Relaxed surfaces of RuB (P-6m2)

Miller indices refer to the conventional cell with roughly a = 2.8 Å, c = 2.8 Å. A slab's termination, or an adsorbate's site, needn't be the most stable one. Unless it was free, the lattice is the bulk crystal's, which may come from another functional.

A (11-21) slab (12 B and 12 Ru atoms), relaxed in RPBE:
24
Lattice="4.9903 0 0 0 6.4206 0 0 0 22.1443" pbc="T T F"
Ru 2.475 0.708 7.952
Ru 4.901 3.865 7.97
B 4.052 5.784 8.217
B 0.825 5.847 8.329
B 3.294 2.624 8.499
Ru 2.43 4.509 9.145
Ru 4.926 1.243 9.158
B 0.751 3.21 9.732
B 3.222 0.055 9.798
Ru 2.405 1.961 10.425
Ru 4.913 5.125 10.426
B 0.724 0.647 11.073
B 3.22 3.878 11.072
Ru 4.9 2.564 11.719
Ru 2.418 5.821 11.718
B 0.726 4.47 12.346
B 3.246 1.315 12.412
Ru 4.926 0.016 12.999
Ru 2.431 3.282 12.987
B 0.799 1.901 13.645
B 3.32 5.098 13.816
B 1.556 5.162 13.927
Ru 2.406 0.66 14.174
Ru 4.97 3.818 14.193

A (11-21) slab with N added as an adsorbate (12 B, 1 N and 12 Ru atoms), relaxed in RPBE with the first 13 atoms held:
25
Lattice="4.9903 0 0 0 6.4206 0 0 0 22.1443" pbc="T T F"
Ru 2.475 0.708 6.702
Ru 4.901 3.865 6.72
B 4.052 5.784 6.967
B 0.825 5.847 7.079
B 3.294 2.624 7.249
Ru 4.926 1.243 7.908
Ru 2.43 4.509 7.895
B 3.222 0.055 8.548
B 0.751 3.21 8.482
Ru 2.405 1.961 9.175
Ru 4.913 5.125 9.176
B 0.724 0.647 9.823
B 3.22 3.878 9.822
Ru 4.896 2.57 10.483
Ru 2.414 5.825 10.462
B 3.226 1.323 11.126
B 0.762 4.465 11.074
Ru 2.459 3.337 11.782
Ru 4.887 6.415 11.751
B 0.567 1.84 12.48
B 1.599 5.224 12.612
B 3.359 5.16 12.661
Ru 2.375 0.722 12.906
Ru 0.037 3.87 12.953
N 1.32 2.291 13.648

A (11-21) slab with N added as an adsorbate (12 B, 1 N and 12 Ru atoms), relaxed in RPBE with the first 13 atoms held:
25
Lattice="4.9903 0 0 0 6.4206 0 0 0 22.1443" pbc="T T F"
Ru 2.475 0.708 6.702
Ru 4.901 3.865 6.72
B 4.052 5.784 6.967
B 0.825 5.847 7.079
B 3.294 2.624 7.249
Ru 4.926 1.243 7.908
Ru 2.43 4.509 7.895
B 3.222 0.055 8.548
B 0.751 3.21 8.482
Ru 2.405 1.961 9.175
Ru 4.913 5.125 9.176
B 0.724 0.647 9.823
B 3.22 3.878 9.822
Ru 4.908 2.576 10.467
Ru 2.417 5.826 10.475
B 3.264 1.311 11.054
B 0.726 4.497 11.115
Ru 2.42 3.348 11.781
Ru 4.971 6.418 11.796
B 0.833 1.916 12.301
B 3.297 5.243 12.545
B 1.55 5.215 12.692
Ru 2.593 0.886 12.949
Ru 4.817 3.717 12.975
N 3.61 2.327 13.58

A (11-22) slab (8 B and 8 Ru atoms), relaxed in RPBE:
16
Lattice="4.0659 0 0 0 4.9903 0 0 0 21.5353" pbc="T T F"
Ru 0.93 2.378 7.34
B 2.084 0.79 7.887
B 2.09 4.039 7.941
Ru 0.014 4.944 8.299
Ru 3.024 2.389 9.214
B 0.955 3.186 9.236
B 0.013 0.689 10.274
Ru 2.054 4.866 10.267
Ru 0.974 2.371 11.268
B 3.015 3.184 11.261
B 2.073 0.691 12.3
Ru 0.004 4.884 12.322
Ru 3.013 2.449 13.236
B 0.938 1.544 13.595
B 0.944 3.285 13.649
Ru 2.098 4.873 14.196

A (11-22) slab with N added as an adsorbate (16 B, 1 N and 16 Ru atoms), relaxed in RPBE with the first 16 atoms held:
33
Lattice="4.0659 4.9903 0 -4.0659 4.9903 0 0 0 21.5353" pbc="T T F"
Ru 0.93 2.378 6.09
Ru 0.93 7.369 6.09
B -1.982 5.78 6.637
B 2.084 5.78 6.637
B -1.976 4.039 6.691
B 2.09 4.039 6.691
Ru 0.014 4.944 7.049
Ru 0.014 9.935 7.049
Ru -1.042 2.389 7.964
B 0.955 3.186 7.986
Ru -1.042 7.379 7.964
B 0.955 8.177 7.986
B 0.013 0.689 9.024
Ru -2.012 4.866 9.017
Ru 2.054 4.866 9.017
B 0.013 5.679 9.024
Ru 0.978 2.364 10.007
B -1.039 3.188 10.007
Ru 0.985 7.365 9.999
B -1.058 8.155 9.999
B 2.078 5.695 11.042
Ru -0.012 9.849 11.039
Ru 0.022 4.888 11.113
B -2.007 5.615 11.117
Ru -1.044 7.364 11.946
Ru -1.034 2.438 11.968
B 0.987 8.215 12.159
B 0.977 1.619 12.258
B 0.991 3.329 12.286
B 0.977 6.503 12.34
Ru 2.257 4.88 13.022
Ru -2.537 4.886 13.257
N 3.897 4.816 13.914

A (11-22) slab with N added as an adsorbate (16 B, 1 N and 16 Ru atoms), relaxed in RPBE with the first 16 atoms held:
33
Lattice="4.0659 4.9903 0 -4.0659 4.9903 0 0 0 21.5353" pbc="T T F"
Ru 0.93 2.378 6.09
Ru 0.93 7.369 6.09
B -1.982 5.78 6.637
B 2.084 5.78 6.637
B -1.976 4.039 6.691
B 2.09 4.039 6.691
Ru 0.014 4.944 7.049
Ru 0.014 9.935 7.049
Ru -1.042 2.389 7.964
B 0.955 3.186 7.986
Ru -1.042 7.379 7.964
B 0.955 8.177 7.986
B 0.013 0.689 9.024
Ru -2.012 4.866 9.017
Ru 2.054 4.866 9.017
B 0.013 5.679 9.024
Ru 0.982 2.362 10.021
B -1.008 3.197 10.019
Ru 1.007 7.361 9.996
B -1.051 8.178 10.016
B 2.087 5.667 11.032
Ru 0.013 9.861 11.001
Ru 0.015 4.868 11.128
B -2.022 5.69 11.097
Ru -1.079 2.429 12.018
Ru -0.972 7.402 11.951
B 0.995 8.226 12.215
B 0.973 6.456 12.332
B 1.107 3.207 12.621
Ru -2.199 4.877 12.99
Ru 2.316 4.928 12.952
B 0.029 0.984 13.433
N 0.515 2.29 13.524

A (11-22) slab with N added as an adsorbate (16 B, 1 N and 16 Ru atoms), relaxed in RPBE with the first 16 atoms held:
33
Lattice="4.0659 4.9903 0 -4.0659 4.9903 0 0 0 21.5353" pbc="T T F"
Ru 0.93 2.378 6.09
Ru 0.93 7.369 6.09
B -1.982 5.78 6.637
B 2.084 5.78 6.637
B -1.976 4.039 6.691
B 2.09 4.039 6.691
Ru 0.014 4.944 7.049
Ru 0.014 9.935 7.049
Ru -1.042 2.389 7.964
B 0.955 3.186 7.986
Ru -1.042 7.379 7.964
B 0.955 8.177 7.986
B 0.013 0.689 9.024
Ru -2.012 4.866 9.017
Ru 2.054 4.866 9.017
B 0.013 5.679 9.024
Ru 0.972 2.362 10.018
B -1.051 3.174 9.992
Ru 0.96 7.38 10.004
B -1.07 8.171 10.016
B 2.066 5.765 10.942
Ru 0.03 4.874 11.125
B -1.998 5.669 11.064
Ru -0.024 9.867 11.102
Ru -1.059 2.413 11.961
Ru -1.051 7.424 11.976
B 0.943 1.53 12.337
B 0.953 3.244 12.308
B 0.971 6.534 12.27
B 0.96 8.258 12.342
Ru -1.99 4.859 12.961
Ru 2.109 4.842 13.134
N 2.202 4.905 14.76

A (11-22) slab (16 B and 16 Ru atoms), relaxed in RPBE with the first 16 atoms held:
32
Lattice="4.0659 4.9903 0 -4.0659 4.9903 0 0 0 21.5353" pbc="T T F"
Ru 0.93 2.378 6.09
Ru 0.93 7.369 6.09
B -1.982 5.78 6.637
B 2.084 5.78 6.637
B -1.976 4.039 6.691
B 2.09 4.039 6.691
Ru 0.014 4.944 7.049
Ru 0.014 9.935 7.049
Ru -1.042 2.389 7.964
B 0.955 3.186 7.986
Ru -1.042 7.379 7.964
B 0.955 8.177 7.986
B 0.013 0.689 9.024
Ru -2.012 4.866 9.017
Ru 2.054 4.866 9.017
B 0.013 5.679 9.024
Ru 0.975 2.371 10.017
B -1.05 3.185 10.011
Ru 0.975 7.361 10.017
B -1.05 8.174 10.01
Ru 0.005 4.885 11.072
B -1.992 5.681 11.052
B 2.074 5.682 11.051
Ru 0.005 9.875 11.072
Ru -1.053 2.451 11.986
Ru -1.054 7.442 11.985
B 0.938 1.544 12.344
B 0.937 6.536 12.342
B 0.94 3.284 12.403
B 0.944 8.276 12.402
Ru -1.967 4.875 12.947
Ru 2.098 4.875 12.945
